Relaxed crystal structures

Ru2Cu4Si (R-3m), relaxed in r2SCAN:
{"group": "R-3m", "cell": {"a": 2.689, "c": 42.025}, "sites": [["Ru", "6c", 0, 0, 0.2889], ["Cu", "6c", 0, 0, 0.096], ["Cu", "6c", 0, 0, 0.1903], ["Si", "3a", 0, 0, 0]]}

Ru2Cu4Si (I4/mmm), relaxed in r2SCAN:
{"group": "I4/mmm", "cell": {"a": 2.894, "c": 20.238}, "sites": [["Si", "2a", 0, 0, 0], ["Ru", "4e", 0, 0, 0.4322], ["Cu", "4e", 0, 0, 0.1492], ["Cu", "4e", 0, 0, 0.2845]]}

Ru2Cu4Si (I4/mmm), relaxed in r2SCAN:
{"group": "I4/mmm", "cell": {"a": 2.85, "c": 228.409}, "sites": [["Si", "2a", 0, 0, 0], ["Si", "4e", 0, 0, 0.0129], ["Si", "4e", 0, 0, 0.0259], ["Si", "4e", 0, 0, 0.0388], ["Si", "4e", 0, 0, 0.0518], ["Si", "4e", 0, 0, 0.0648], ["Ru", "4e", 0, 0, 0.4935], ["Ru", "4e", 0, 0, 0.4806], ["Ru", "4e", 0, 0, 0.4677], ["Ru", "4e", 0, 0, 0.4549], ["Ru", "4e", 0, 0, 0.442], ["Ru", "4e", 0, 0, 0.4293], ["Ru", "4e", 0, 0, 0.0789], ["Ru", "4e", 0, 0, 0.4134], ["Ru", "4e", 0, 0, 0.0943], ["Ru", "4e", 0, 0, 0.3974], ["Ru", "4e", 0, 0, 0.1098], ["Cu", "4e", 0, 0, 0.3829], ["Cu", "4e", 0, 0, 0.3706], ["Cu", "4e", 0, 0, 0.3583], ["Cu", "4e", 0, 0, 0.3459], ["Cu", "4e", 0, 0, 0.3335], ["Cu", "4e", 0, 0, 0.3211], ["Cu", "4e", 0, 0, 0.3088], ["Cu", "4e", 0, 0, 0.2964], ["Cu", "4e", 0, 0, 0.284], ["Cu", "4e", 0, 0, 0.2717], ["Cu", "4e", 0, 0, 0.2593], ["Cu", "4e", 0, 0, 0.1232], ["Cu", "4e", 0, 0, 0.1355], ["Cu", "4e", 0, 0, 0.1479], ["Cu", "4e", 0, 0, 0.1603], ["Cu", "4e", 0, 0, 0.1727], ["Cu", "4e", 0, 0, 0.185], ["Cu", "4e", 0, 0, 0.1974], ["Cu", "4e", 0, 0, 0.2098], ["Cu", "4e", 0, 0, 0.2222], ["Cu", "4e", 0, 0, 0.2345], ["Cu", "4e", 0, 0, 0.2469]]}

Ru2Cu4Si (Cmc21), relaxed in r2SCAN:
{"group": "Cmc2_1", "cell": {"a": 4.064, "b": 81.715, "c": 5.127}, "sites": [["Ru", "4a", 0, 0.0027, 0], ["Ru", "4a", 0, 0.0301, 0.3408], ["Ru", "4a", 0, 0.0573, 0.6786], ["Ru", "4a", 0, 0.0638, 0.18], ["Ru", "4a", 0, 0.0899, 0.8284], ["Ru", "4a", 0, 0.3932, 0.1452], ["Ru", "4a", 0, 0.3979, 0.639], ["Ru", "4a", 0, 0.4237, 0.9885], ["Ru", "4a", 0, 0.4565, 0.5101], ["Ru", "4a", 0, 0.4832, 0.1788], ["Cu", "4a", 0, 0.1225, 0.3522], ["Cu", "4a", 0, 0.1223, 0.8544], ["Cu", "4a", 0, 0.1508, 0.0961], ["Cu", "4a", 0, 0.1516, 0.5954], ["Cu", "4a", 0, 0.1784, 0.8447], ["Cu", "4a", 0, 0.1785, 0.3424], ["Cu", "4a", 0, 0.2055, 0.0926], ["Cu", "4a", 0, 0.2054, 0.5932], ["Cu", "4a", 0, 0.2322, 0.3431], ["Cu", "4a", 0, 0.2323, 0.8424], ["Cu", "4a", 0, 0.259, 0.0927], ["Cu", "4a", 0, 0.259, 0.5925], ["Cu", "4a", 0, 0.2857, 0.3415], ["Cu", "4a", 0, 0.2857, 0.8429], ["Cu", "4a", 0, 0.3125, 0.0912], ["Cu", "4a", 0, 0.3122, 0.5904], ["Cu", "4a", 0, 0.339, 0.3404], ["Cu", "4a", 0, 0.3388, 0.831], ["Cu", "4a", 0, 0.3643, 0.0667], ["Cu", "4a", 0, 0.3666, 0.5722], ["Si", "4a", 0, 0.0301, 0.8438], ["Si", "4a", 0, 0.092, 0.3542], ["Si", "4a", 0, 0.4266, 0.4587], ["Si", "4a", 0, 0.4548, 0.9867], ["Si", "4a", 0, 0.486, 0.7033]]}

Ru2Cu4Si (Ama2), relaxed in r2SCAN:
{"group": "Ama2", "cell": {"a": 4.119, "b": 4.284, "c": 95.811}, "sites": [["Ru", "4b", 0.25, 0.2693, 0], ["Si", "4b", 0.25, 0.7699, 0.0128], ["Ru", "4b", 0.25, 0.2482, 0.0295], ["Si", "4b", 0.25, 0.752, 0.0436], ["Ru", "4b", 0.25, 0.2503, 0.0594], ["Si", "4b", 0.25, 0.7503, 0.074], ["Ru", "4b", 0.25, 0.2505, 0.0893], ["Si", "4b", 0.25, 0.7509, 0.1045], ["Ru", "4b", 0.25, 0.2487, 0.1192], ["Si", "4b", 0.25, 0.7585, 0.135], ["Ru", "4b", 0.25, 0.2583, 0.1487], ["Ru", "4b", 0.25, 0.8088, 0.1676], ["Ru", "4b", 0.25, 0.323, 0.1828], ["Ru", "4b", 0.25, 0.8235, 0.1976], ["Ru", "4b", 0.25, 0.312, 0.213], ["Cu", "4b", 0.25, 0.8234, 0.2284], ["Cu", "4b", 0.25, 0.3252, 0.2416], ["Cu", "4b", 0.25, 0.8265, 0.2551], ["Cu", "4b", 0.25, 0.3269, 0.2684], ["Cu", "4b", 0.25, 0.8269, 0.2819], ["Cu", "4b", 0.25, 0.327, 0.2953], ["Cu", "4b", 0.25, 0.827, 0.3087], ["Cu", "4b", 0.25, 0.3269, 0.3221], ["Cu", "4b", 0.25, 0.827, 0.3356], ["Cu", "4b", 0.25, 0.327, 0.3489], ["Cu", "4b", 0.25, 0.8269, 0.3624], ["Cu", "4b", 0.25, 0.3266, 0.3758], ["Cu", "4b", 0.25, 0.8264, 0.3893], ["Cu", "4b", 0.25, 0.3262, 0.4027], ["Cu", "4b", 0.25, 0.8258, 0.4161], ["Cu", "4b", 0.25, 0.3247, 0.4295], ["Cu", "4b", 0.25, 0.823, 0.443], ["Cu", "4b", 0.25, 0.3193, 0.4563], ["Cu", "4b", 0.25, 0.812, 0.47], ["Cu", "4b", 0.25, 0.2996, 0.4831]]}

Ru2Cu4Si (Cm), relaxed in r2SCAN:
{"group": "Cm", "cell": {"a": 80.991, "b": 4.077, "c": 5.148, "beta": 86.79}, "sites": [["Ru", "2a", 0.0059, 0, 0.667], ["Ru", "2a", 0.4937, 0, 0.343], ["Si", "2a", 0.0084, 0, 0.191], ["Si", "2a", 0.4914, 0, 0.8187], ["Ru", "2a", 0.5194, 0, 0.9767], ["Ru", "2a", 0.9801, 0, 0.0325], ["Ru", "2a", 0.5261, 0, 0.4699], ["Ru", "2a", 0.9734, 0, 0.5379], ["Si", "2a", 0.0368, 0, 0.6697], ["Si", "2a", 0.4632, 0, 0.3308], ["Ru", "2a", 0.0394, 0, 0.1418], ["Ru", "2a", 0.4605, 0, 0.8615], ["Ru", "2a", 0.5517, 0, 0.7905], ["Ru", "2a", 0.9475, 0, 0.2178], ["Si", "2a", 0.5544, 0, 0.2596], ["Si", "2a", 0.945, 0, 0.7481], ["Ru", "2a", 0.0652, 0, 0.4654], ["Ru", "2a", 0.435, 0, 0.5333], ["Ru", "2a", 0.0716, 0, -0.0426], ["Ru", "2a", 0.4285, 0, 1.0396], ["Si", "2a", 0.5826, 0, 0.7384], ["Si", "2a", 0.9155, 0, 0.2334], ["Ru", "2a", 0.5844, 0, 0.2681], ["Ru", "2a", 0.9154, 0, 0.7101], ["Ru", "2a", 0.0981, 0, 0.6018], ["Ru", "2a", 0.4023, 0, 0.3963], ["Si", "2a", 0.0997, 0, 0.1205], ["Si", "2a", 0.4013, 0, 0.8827], ["Ru", "2a", 0.6109, 0, 0.9058], ["Ru", "2a", 0.8875, 0, 0.0561], ["Cu", "2a", 0.6143, 0, 0.4036], ["Cu", "2a", 0.8833, 0, 0.554], ["Cu", "2a", 0.1293, 0, 0.2687], ["Cu", "2a", 0.1296, 0, 0.7656], ["Cu", "2a", 0.6411, 0, 0.5455], ["Cu", "2a", 0.6403, 0, 1.041], ["Cu", "2a", 0.158, 0, 0.5006], ["Cu", "2a", 0.1575, 0, 1.0012], ["Cu", "2a", 0.6671, 0, 0.2508], ["Cu", "2a", 0.6673, 0, 0.7546], ["Cu", "2a", 0.185, 0, 0.2287], ["Cu", "2a", 0.1851, 0, 0.7309], ["Cu", "2a", 0.6939, 0, 0.4742], ["Cu", "2a", 0.694, 0, 0.975], ["Cu", "2a", 0.2121, 0, 0.4572], ["Cu", "2a", 0.2122, 0, 0.9572], ["Cu", "2a", 0.7208, 0, 0.2005], ["Cu", "2a", 0.7208, 0, 0.6999], ["Cu", "2a", 0.239, 0, 0.1843], ["Cu", "2a", 0.239, 0, 0.6841], ["Cu", "2a", 0.7477, 0, 0.4268], ["Cu", "2a", 0.7477, 0, 0.9268], ["Cu", "2a", 0.2659, 0, 0.4107], ["Cu", "2a", 0.266, 0, 0.9111], ["Cu", "2a", 0.7746, 0, 0.1537], ["Cu", "2a", 0.7746, 0, 0.6536], ["Cu", "2a", 0.2928, 0, 0.1377], ["Cu", "2a", 0.2928, 0, 0.6371], ["Cu", "2a", 0.8016, 0, 0.3808], ["Cu", "2a", 0.8015, 0, 0.8806], ["Cu", "2a", 0.3197, 0, 0.3625], ["Cu", "2a", 0.3196, 0, 0.8621], ["Cu", "2a", 0.8286, 0, 0.1079], ["Cu", "2a", 0.8286, 0, 0.6083], ["Cu", "2a", 0.3462, 0, 0.0814], ["Cu", "2a", 0.3463, 0, 0.585], ["Cu", "2a", 0.856, 0, 0.3353], ["Cu", "2a", 0.8562, 0, 0.8396], ["Cu", "2a", 0.3724, 0, 0.2868], ["Cu", "2a", 0.3732, 0, 0.788]]}

Ru2Cu4Si (Cmc21), relaxed in r2SCAN:
{"group": "Cmc2_1", "cell": {"a": 4.093, "b": 80.506, "c": 5.158}, "sites": [["Ru", "4a", 0, 0.0034, 0.4691], ["Si", "4a", 0, 0.5143, 0.6777], ["Ru", "4a", 0, 0.5165, 0.1499], ["Ru", "4a", 0, 0.0292, 0.8117], ["Si", "4a", 0, 0.0317, 0.2841], ["Ru", "4a", 0, 0.5422, 0.4938], ["Ru", "4a", 0, 0.5489, -0.0072], ["Si", "4a", 0, 0.0606, 0.7977], ["Ru", "4a", 0, 0.0628, 0.3278], ["Ru", "4a", 0, 0.5753, 0.651], ["Si", "4a", 0, 0.5761, 0.1742], ["Ru", "4a", 0, 0.0888, 0.986], ["Ru", "4a", 0, 0.0955, 0.5009], ["Si", "4a", 0, 0.6043, 0.7725], ["Ru", "4a", 0, 0.6057, 0.2449], ["Cu", "4a", 0, 0.1251, 0.3095], ["Cu", "4a", 0, 0.122, 0.8213], ["Cu", "4a", 0, 0.6337, 0.0445], ["Cu", "4a", 0, 0.6325, 0.559], ["Cu", "4a", 0, 0.1512, 0.056], ["Cu", "4a", 0, 0.151, 0.567], ["Cu", "4a", 0, 0.6597, 0.3102], ["Cu", "4a", 0, 0.6602, 0.8056], ["Cu", "4a", 0, 0.178, 0.3109], ["Cu", "4a", 0, 0.1785, 0.8102], ["Cu", "4a", 0, 0.6868, 0.0606], ["Cu", "4a", 0, 0.687, 0.5585], ["Cu", "4a", 0, 0.2052, 0.0612], ["Cu", "4a", 0, 0.2053, 0.5593], ["Cu", "4a", 0, 0.7138, 0.3096], ["Cu", "4a", 0, 0.7138, 0.8104], ["Cu", "4a", 0, 0.2323, 0.3097], ["Cu", "4a", 0, 0.2322, 0.8103], ["Cu", "4a", 0, 0.7408, 0.0602], ["Cu", "4a", 0, 0.7407, 0.5598]]}

Ru2CuSi (Fm-3m), relaxed in r2SCAN:
{"group": "Fm-3m", "cell": {"a": 5.834}, "sites": [["Si", "4a", 0, 0, 0], ["Cu", "4b", 0.5, 0.5, 0.5], ["Ru", "8c", 0.25, 0.25, 0.25]]}

Ru2Cu4Si (Cm), relaxed in r2SCAN:
{"group": "Cm", "cell": {"a": 145.878, "b": 2.806, "c": 4.149, "beta": 90.9}, "sites": [["Ru", "2a", 0, 0, 0], ["Si", "2a", 0.4987, 0, 0.5015], ["Ru", "2a", 0.014, 0, 0.5114], ["Si", "2a", 0.5134, 0, 0.0125], ["Ru", "2a", 0.0281, 0, 0.0192], ["Si", "2a", 0.5277, 0, 0.519], ["Ru", "2a", 0.0422, 0, 0.5272], ["Si", "2a", 0.542, 0, 0.027], ["Ru", "2a", 0.0564, 0, 0.0351], ["Si", "2a", 0.5563, 0, 0.5349], ["Ru", "2a", 0.0706, 0, 0.5429], ["Si", "2a", 0.5705, 0, 0.0428], ["Ru", "2a", 0.0847, 0, 0.0507], ["Si", "2a", 0.5849, 0, 0.5507], ["Ru", "2a", 0.0989, 0, 0.5586], ["Si", "2a", 0.599, 0, 0.0586], ["Ru", "2a", 0.1129, 0, 0.0664], ["Si", "2a", 0.6137, 0, 0.5667], ["Ru", "2a", 0.1272, 0, 0.5743], ["Si", "2a", 0.6272, 0, 0.0742], ["Ru", "2a", 0.1405, 0, 0.0818], ["Ru", "2a", 0.6455, 0, 0.5845], ["Ru", "2a", 0.1613, 0, 0.5933], ["Ru", "2a", 0.6563, 0, 0.0905], ["Ru", "2a", 0.1721, 0, 0.0992], ["Ru", "2a", 0.6775, 0, 0.6022], ["Ru", "2a", 0.1934, 0, 0.6111], ["Ru", "2a", 0.6884, 0, 0.1083], ["Ru", "2a", 0.2041, 0, 0.1171], ["Ru", "2a", 0.7091, 0, 0.6199], ["Cu", "2a", 0.2238, 0, 0.6275], ["Cu", "2a", 0.7203, 0, 0.1259], ["Cu", "2a", 0.2351, 0, 0.1292], ["Cu", "2a", 0.7373, 0, 0.6274], ["Cu", "2a", 0.2507, 0, 0.5765], ["Cu", "2a", 0.7495, 0, 1.0819], ["Cu", "2a", 0.2636, 0, -0.0016], ["Cu", "2a", 0.7642, 0, 0.4936], ["Cu", "2a", 0.2779, 0, 0.4091], ["Cu", "2a", 0.7775, 0, 0.9106], ["Cu", "2a", 0.2914, 0, 0.0046], ["Cu", "2a", 0.7916, 0, 0.5057], ["Cu", "2a", 0.3053, 0, 0.4234], ["Cu", "2a", 0.8053, 0, 0.9238], ["Cu", "2a", 0.3191, 0, 0.0216], ["Cu", "2a", 0.8191, 0, 0.5219], ["Cu", "2a", 0.3329, 0, 0.4399], ["Cu", "2a", 0.8329, 0, 0.94], ["Cu", "2a", 0.3467, 0, 0.0373], ["Cu", "2a", 0.8467, 0, 0.5373], ["Cu", "2a", 0.3605, 0, 0.457], ["Cu", "2a", 0.8605, 0, 0.957], ["Cu", "2a", 0.3743, 0, 0.0551], ["Cu", "2a", 0.8743, 0, 0.5551], ["Cu", "2a", 0.3881, 0, 0.4732], ["Cu", "2a", 0.8881, 0, 0.9732], ["Cu", "2a", 0.4019, 0, 0.0702], ["Cu", "2a", 0.9019, 0, 0.5704], ["Cu", "2a", 0.4157, 0, 0.4887], ["Cu", "2a", 0.9157, 0, 0.9885], ["Cu", "2a", 0.4295, 0, 0.0859], ["Cu", "2a", 0.9295, 0, 0.5852], ["Cu", "2a", 0.4433, 0, 0.5013], ["Cu", "2a", 0.9432, 0, 1.0012], ["Cu", "2a", 0.4571, 0, 0.0956], ["Cu", "2a", 0.9571, 0, 0.5963], ["Cu", "2a", 0.4709, 0, 0.5103], ["Cu", "2a", 0.9708, 0, 1.0094], ["Cu", "2a", 0.4845, 0, 0.1102], ["Cu", "2a", 0.9849, 0, 0.6089]]}

Ru2Cu4Si (C2/m), relaxed in r2SCAN:
{"group": "C2/m", "cell": {"a": 87.51, "b": 2.795, "c": 4.172, "beta": 91.94}, "sites": [["Ru", "4i", 0.1518, 0, 0.1767], ["Ru", "4i", 0.1744, 0, 0.697], ["Ru", "4i", 0.1979, 0, 0.2132], ["Ru", "4i", 0.2197, 0, 0.7285], ["Ru", "4i", 0.254, 0, 0.2528], ["Ru", "4i", 0.2722, 0, 0.7657], ["Cu", "4i", 0.0115, 0, 0.3119], ["Cu", "4i", 0.0344, 0, 0.9369], ["Cu", "4i", 0.0575, 0, 0.5569], ["Cu", "4i", 0.0805, 0, 0.9681], ["Cu", "4i", 0.1034, 0, 0.3736], ["Cu", "4i", 0.1268, 0, 0.779], ["Cu", "4i", 0.3739, 0, 0.7177], ["Cu", "4i", 0.3965, 0, 0.1298], ["Cu", "4i", 0.4196, 0, 0.5329], ["Cu", "4i", 0.4426, 0, 0.9438], ["Cu", "4i", 0.4656, 0, 0.5627], ["Cu", "4i", 0.4885, 0, 0.1876], ["Si", "4i", 0.3027, 0, 0.2874], ["Si", "4i", 0.3253, 0, 0.8014], ["Si", "4i", 0.3502, 0, 0.3223]]}
